Relaxed structures: Fddd TiGe2(010) on Fm-3m DyH2(110)

4 cells of TiGe2(010) on 5 of DyH2(110), with [100] along [001]; the film is strained by +4.5% and +3.0% in the plane and −1.6% along its normal. The learned potential PET-MAD placed the film on the substrate, for up to three pairs of terminations. DFT then relaxed up to 6 Å on each side of the interface, with the rest of the substrate held and the rest of the film rigid, and the same atoms of each slab alone.

The interface (35 Dy, 48 Ge, 70 H and 24 Ti atoms), relaxed in r2SCAN+rVV10:
177
Lattice="0 5.1682 0 -18.2725 0 0 0 0 38.4" pbc="T T F"
H -16.438 1.234 7.134
H -12.783 1.234 7.134
H -9.129 1.234 7.134
H -5.474 1.234 7.134
H -1.82 1.234 7.134
H -16.434 3.935 7.134
H -12.78 3.935 7.134
H -9.125 3.935 7.134
H -5.471 3.935 7.134
H -1.816 3.935 7.134
Dy -18.262 5.166 7.447
Dy -14.608 5.166 7.447
Dy -10.953 5.166 7.447
Dy -7.299 5.166 7.447
Dy -3.644 5.166 7.447
H -18.268 1.304 9.11
H -14.614 1.304 9.11
H -10.96 1.304 9.11
H -7.305 1.304 9.11
H -3.651 1.304 9.11
Dy -16.441 2.584 9.058
Dy -12.787 2.584 9.058
Dy -9.132 2.584 9.058
Dy -5.478 2.584 9.058
Dy -1.823 2.584 9.058
H -14.616 3.865 9.113
H -10.962 3.865 9.113
H -7.307 3.865 9.113
H -3.653 3.865 9.113
H 0.002 3.865 9.113
H -16.446 1.314 10.946
H -12.791 1.314 10.946
H -9.137 1.314 10.946
H -5.483 1.314 10.946
H -1.828 1.314 10.946
H -16.445 3.856 10.943
H -12.791 3.856 10.943
H -9.136 3.856 10.943
H -5.482 3.856 10.943
H -1.827 3.856 10.943
Dy -14.617 5.168 10.958
Dy -10.962 5.168 10.958
Dy -7.308 5.168 10.958
Dy -3.653 5.168 10.958
Dy 0.001 5.168 10.958
H -14.618 1.292 12.783
H -10.963 1.292 12.783
H -7.309 1.292 12.783
H -3.655 1.292 12.783
H 0 1.292 12.783
Dy -16.445 2.584 12.783
Dy -12.791 2.584 12.783
Dy -9.136 2.584 12.783
Dy -5.482 2.584 12.783
Dy -1.827 2.584 12.783
H -14.618 3.876 12.783
H -10.963 3.876 12.783
H -7.309 3.876 12.783
H -3.655 3.876 12.783
H 0 3.876 12.783
Dy -0.003 0.027 14.528
H -12.772 1.264 14.51
H -16.463 3.908 14.506
Dy -10.957 5.143 14.534
Dy -14.62 0.003 14.601
H -16.44 1.331 14.586
H -9.126 1.289 14.62
H -1.858 1.334 14.612
H -12.798 3.843 14.588
H -9.107 3.83 14.614
H -1.84 3.887 14.616
Dy -3.693 0.013 14.659
H -5.495 1.312 14.681
H -5.474 3.86 14.68
Dy -7.278 5.158 14.662
H -18.234 1.55 16.184
H -11.008 3.621 16.191
H -10.887 1.292 16.39
H -14.703 1.378 16.396
Dy -12.835 2.439 16.384
Dy -9.088 2.595 16.408
Dy -1.883 2.575 16.397
Dy -16.407 2.739 16.38
H -14.54 3.806 16.397
H -0.085 3.88 16.386
H -12.861 0.249 16.549
Dy -5.483 2.589 16.527
H -16.383 4.935 16.535
H -7.292 1.272 16.602
H -3.729 1.296 16.551
H -7.24 3.88 16.557
H -3.674 3.905 16.598
H -1.817 0.333 16.789
H -9.165 4.84 16.764
Dy -18.143 0.306 17.907
H -16.328 1.33 17.936
H -12.926 3.851 17.934
Dy -11.101 4.864 17.916
Dy -14.617 0.015 18.197
Dy -7.31 0.045 18.517
H -5.474 1.41 18.497
H -5.475 3.778 18.494
Dy -3.637 5.142 18.512
H -9.413 0.477 18.847
H -1.542 4.734 18.877
Ge -12.387 1.64 19.541
Ge -2.254 2.247 19.503
Ge -8.702 2.952 19.511
Ge -16.827 3.572 19.549
Ti -5.463 2.598 20.08
Ti -10.066 0.424 20.55
Ti -14.605 2.607 20.491
Ti -0.87 4.8 20.564
Ge -16.932 1.101 20.745
Ge -12.278 4.116 20.746
Ge -5.469 0.015 21.162
Ge -7.629 1.386 21.18
Ge -3.302 3.818 21.182
Ge -14.604 0.024 21.508
Ge -0.774 2.341 21.705
Ge -10.17 2.875 21.705
Ti -3.183 1.236 22.211
Ti -7.756 3.971 22.212
Ti -12.327 1.406 22.318
Ti -16.884 3.807 22.321
Ge -5.467 2.605 23
Ge -14.604 2.609 23.116
Ge -10.066 0.117 23.197
Ge -0.87 5.101 23.205
Ge -16.87 1.284 23.827
Ge -7.758 1.342 23.829
Ge -12.338 3.934 23.83
Ge -3.178 3.872 23.832
Ti -5.468 0.022 24.348
Ti -14.604 0.025 24.43
Ti -0.889 2.545 24.482
Ti -10.047 2.671 24.479
Ge -12.319 1.315 25.213
Ge -3.183 1.315 25.213
Ge -16.887 3.899 25.213
Ge -7.751 3.899 25.213
Ge -10.037 0.023 25.927
Ge -0.901 0.023 25.927
Ge -14.605 2.607 25.927
Ge -5.469 2.607 25.927
Ti -16.89 1.316 26.677
Ti -7.754 1.316 26.677
Ti -12.322 3.901 26.677
Ti -3.186 3.901 26.677
Ge -14.607 0.02 27.405
Ge -5.47 0.02 27.405
Ge -10.038 2.604 27.405
Ge -0.902 2.604 27.405
Ge -12.321 1.315 27.941
Ge -3.185 1.315 27.941
Ge -16.889 3.899 27.941
Ge -7.753 3.899 27.941
Ti -10.039 0.02 28.645
Ti -0.903 0.02 28.645
Ti -14.607 2.604 28.645
Ti -5.471 2.604 28.645
Ge -16.885 1.304 29.618
Ge -7.748 1.304 29.618
Ge -12.317 3.888 29.618
Ge -3.18 3.888 29.618
Ge -14.597 0.02 30.197
Ge -5.461 0.02 30.197
Ge -10.029 2.604 30.197
Ge -0.893 2.604 30.197
Ti -12.3 1.302 30.631
Ti -3.164 1.302 30.631
Ti -16.868 3.886 30.631
Ti -7.732 3.886 30.631
Ge -10.013 0.008 31.312
Ge -0.876 0.008 31.312
Ge -14.581 2.592 31.312
Ge -5.445 2.592 31.312

The strained slab of Fddd TiGe2(010) alone (48 Ge and 24 Ti atoms), relaxed in r2SCAN+rVV10:
72
Lattice="0 5.1682 0 -18.2725 0 0 0 0 25.6" pbc="T T F"
Ge -12.094 1.447 6.953
Ge -2.96 1.444 6.953
Ge -16.664 4.029 6.953
Ge -7.529 4.027 6.952
Ti -9.932 0.012 7.646
Ti -0.796 0.013 7.646
Ti -14.501 2.597 7.646
Ti -5.364 2.597 7.646
Ge -16.87 1.427 8.049
Ge -7.734 1.425 8.049
Ge -12.302 4.011 8.049
Ge -3.166 4.01 8.049
Ge -14.634 0.043 8.681
Ge -5.497 0.043 8.681
Ge -10.065 2.627 8.68
Ge -0.929 2.627 8.681
Ti -12.304 1.308 9.664
Ti -3.167 1.308 9.664
Ti -16.871 3.892 9.663
Ti -7.735 3.893 9.663
Ge -10.003 0.038 10.344
Ge -0.867 0.038 10.344
Ge -14.572 2.622 10.344
Ge -5.435 2.622 10.344
Ge -16.873 1.329 10.958
Ge -7.737 1.329 10.957
Ge -12.305 3.913 10.957
Ge -3.169 3.913 10.957
Ti -14.605 0.029 11.61
Ti -5.468 0.029 11.61
Ti -10.037 2.613 11.61
Ti -0.9 2.614 11.61
Ge -12.311 1.323 12.441
Ge -3.175 1.323 12.441
Ge -16.88 3.908 12.441
Ge -7.743 3.908 12.441
Ge -10.029 0.032 13.155
Ge -0.893 0.032 13.155
Ge -14.597 2.616 13.155
Ge -5.461 2.616 13.155
Ti -16.882 1.325 13.905
Ti -7.746 1.325 13.905
Ti -12.314 3.909 13.905
Ti -3.178 3.909 13.905
Ge -14.599 0.028 14.633
Ge -5.463 0.028 14.633
Ge -10.031 2.613 14.633
Ge -0.895 2.613 14.633
Ge -12.313 1.323 15.169
Ge -3.177 1.323 15.169
Ge -16.881 3.907 15.169
Ge -7.745 3.907 15.169
Ti -10.032 0.028 15.874
Ti -0.896 0.028 15.874
Ti -14.6 2.612 15.874
Ti -5.464 2.612 15.874
Ge -16.877 1.313 16.846
Ge -7.741 1.313 16.846
Ge -12.309 3.897 16.846
Ge -3.173 3.897 16.846
Ge -14.59 0.028 17.425
Ge -5.453 0.028 17.425
Ge -10.021 2.613 17.425
Ge -0.885 2.613 17.425
Ti -12.292 1.31 17.859
Ti -3.156 1.31 17.859
Ti -16.86 3.894 17.859
Ti -7.724 3.894 17.859
Ge -10.005 0.017 18.541
Ge -0.869 0.017 18.541
Ge -14.573 2.601 18.541
Ge -5.437 2.601 18.541
